Relaxed surfaces of TiAl3 (I4/mmm)

Miller indices refer to the conventional cell with roughly a = 3.8 Å, c = 8.6 Å. A slab's termination, or an adsorbate's site, needn't be the most stable one. Unless it was free, the lattice is the bulk crystal's, which may come from another functional.

A (001) slab (6 Al and 2 Ti atoms), relaxed in r2SCAN with the first 4 atoms held:
8
Lattice="3.8239 0 0 0 3.8239 0 0 0 21.1213" pbc="T T F"
Ti 0 0 6.145
Al 1.912 1.912 6.057
Al 1.912 0 8.24
Al 0 1.912 8.24
Al 0 0 10.303
Ti 1.912 1.912 10.426
Al 1.912 0 12.424
Al 0 1.912 12.424

A (001) slab (6 Al and 2 Ti atoms), relaxed in r2SCAN with the first 4 atoms held:
8
Lattice="3.8239 0 0 0 3.8239 0 0 0 21.1213" pbc="T T F"
Al 1.912 0 6.199
Al 0 1.912 6.199
Al 0 0 8.24
Ti 1.912 1.912 8.24
Al 1.912 0 10.386
Al 0 1.912 10.386
Ti 0 0 12.479
Al 1.912 1.912 12.57

A (001) slab with H added as an adsorbate (12 Al, 1 H and 4 Ti atoms), relaxed in r2SCAN with the first 8 atoms held:
17
Lattice="3.8239 3.8239 0 -3.8239 3.8239 0 0 0 21.1213" pbc="T T F"
Al 0 1.912 6.199
Al -1.912 3.824 6.199
Al 1.912 3.824 6.199
Al 0 5.736 6.199
Al 0 0 8.24
Ti -1.912 1.912 8.24
Ti 1.912 1.912 8.24
Al 0 3.824 8.24
Al 0.008 1.912 10.356
Al -1.91 3.809 10.403
Al 1.914 3.839 10.403
Al -0.003 5.736 10.38
Ti 0.003 0.127 12.504
Ti 0.003 3.697 12.504
Al -1.777 5.736 12.559
Al 1.775 5.736 12.632
H -0.258 1.912 13.323

A (001) slab with H added as an adsorbate (12 Al, 1 H and 4 Ti atoms), relaxed in r2SCAN with the first 8 atoms held:
17
Lattice="3.8239 3.8239 0 -3.8239 3.8239 0 0 0 21.1213" pbc="T T F"
Al 0 1.912 6.199
Al -1.912 3.824 6.199
Al 1.912 3.824 6.199
Al 0 5.736 6.199
Al 0 0 8.24
Ti -1.912 1.912 8.24
Ti 1.912 1.912 8.24
Al 0 3.824 8.24
Al 0.006 1.915 10.365
Al -1.909 3.83 10.365
Al 1.914 3.812 10.392
Al -0.012 5.738 10.392
Ti -0.002 3.822 12.444
Ti 0.039 0.039 12.525
Al -1.885 1.939 12.464
Al 1.957 1.957 12.616
H 2.892 2.892 13.753
